Relaxed surfaces of Sm5BiPt2 (I4/mcm)

Miller indices refer to the conventional cell with roughly a = 8.0 Å, c = 13.8 Å. A slab's termination, or an adsorbate's site, needn't be the most stable one. Unless it was free, the lattice is the bulk crystal's, which may come from another functional.

A (001) slab (4 Bi, 8 Pt and 20 Sm atoms), relaxed in r2SCAN with the first 16 atoms held:
32
Lattice="8.0158 0 0 0 8.0158 0 0 0 27.6301" pbc="T T F"
Sm 0 0 11.165
Pt 2.898 1.11 11.165
Pt 6.906 2.898 11.165
Sm 4.008 4.008 11.165
Pt 1.11 5.117 11.165
Pt 5.117 6.906 11.165
Sm 5.256 1.248 13.031
Sm 1.248 2.76 13.031
Sm 6.767 5.256 13.031
Sm 2.76 6.767 13.031
Bi 0 0 14.599
Bi 4.008 4.008 14.599
Sm 2.76 1.248 16.168
Sm 6.767 2.76 16.168
Sm 1.248 5.256 16.168
Sm 5.256 6.767 16.168
Bi 0 0 7.897
Bi 4.008 4.008 7.897
Sm 5.372 1.364 9.261
Sm 1.364 2.644 9.261
Sm 6.652 5.372 9.261
Sm 2.644 6.652 9.261
Sm 0 0 17.967
Sm 4.008 4.008 17.967
Pt 5.109 1.101 18.11
Pt 1.101 2.907 18.11
Pt 6.914 5.109 18.11
Pt 2.907 6.914 18.11
Sm 2.695 1.313 19.805
Sm 6.702 2.695 19.805
Sm 1.313 5.321 19.805
Sm 5.321 6.702 19.805

A (001) slab (8 Bi, 16 Pt and 40 Sm atoms), relaxed in r2SCAN:
64
Lattice="8.0158 0 0 0 16.0315 0 0 0 29.1986" pbc="T T F"
Bi 4.012 12.029 7.898
Bi 0.004 16.027 7.898
Sm 1.284 2.61 9.348
Sm 5.291 9.414 9.348
Sm 6.641 13.397 9.268
Sm 2.633 14.658 9.268
Sm 5.386 1.267 9.356
Sm 6.699 5.327 9.388
Sm 2.691 6.697 9.388
Sm 1.378 10.756 9.356
Pt 2.948 1.119 11.147
Pt 6.892 2.951 11.125
Pt 1.089 5.105 11.075
Pt 5.097 6.918 11.075
Pt 2.884 9.073 11.125
Pt 6.956 10.905 11.147
Sm 3.996 3.971 11.206
Sm 8.004 8.053 11.206
Sm 4.022 12.073 11.218
Pt 1.101 13.102 11.187
Pt 5.109 14.953 11.187
Sm 0.014 15.982 11.218
Sm 5.285 1.269 13.048
Sm 1.233 2.771 13.018
Sm 6.745 5.282 13.02
Sm 2.737 6.742 13.02
Sm 5.241 9.252 13.018
Sm 1.277 10.755 13.048
Sm 6.771 13.266 13.047
Sm 2.763 14.789 13.047
Bi 0 0.022 14.599
Bi 4.008 4.025 14.599
Bi 0 7.998 14.599
Bi 4.008 12.002 14.599
Sm 2.731 1.269 16.151
Sm 6.783 2.771 16.18
Sm 1.271 5.282 16.179
Sm 5.278 6.742 16.179
Sm 2.775 9.252 16.18
Sm 6.739 10.755 16.151
Sm 1.245 13.266 16.152
Sm 5.252 14.789 16.152
Sm 4.02 3.971 17.992
Sm 0.012 8.053 17.992
Sm 3.994 12.073 17.981
Pt 6.915 13.102 18.012
Pt 2.907 14.953 18.012
Sm 8.001 15.982 17.981
Pt 5.068 1.119 18.052
Pt 1.124 2.951 18.073
Pt 6.927 5.105 18.124
Pt 2.919 6.918 18.124
Pt 5.132 9.073 18.073
Pt 1.06 10.905 18.052
Sm 2.629 1.267 19.843
Sm 1.317 5.327 19.811
Sm 5.325 6.697 19.811
Sm 6.637 10.756 19.843
Sm 6.732 2.61 19.85
Sm 2.724 9.414 19.85
Sm 1.375 13.397 19.93
Sm 5.383 14.658 19.93
Bi 4.004 12.029 21.301
Bi 8.011 16.027 21.301
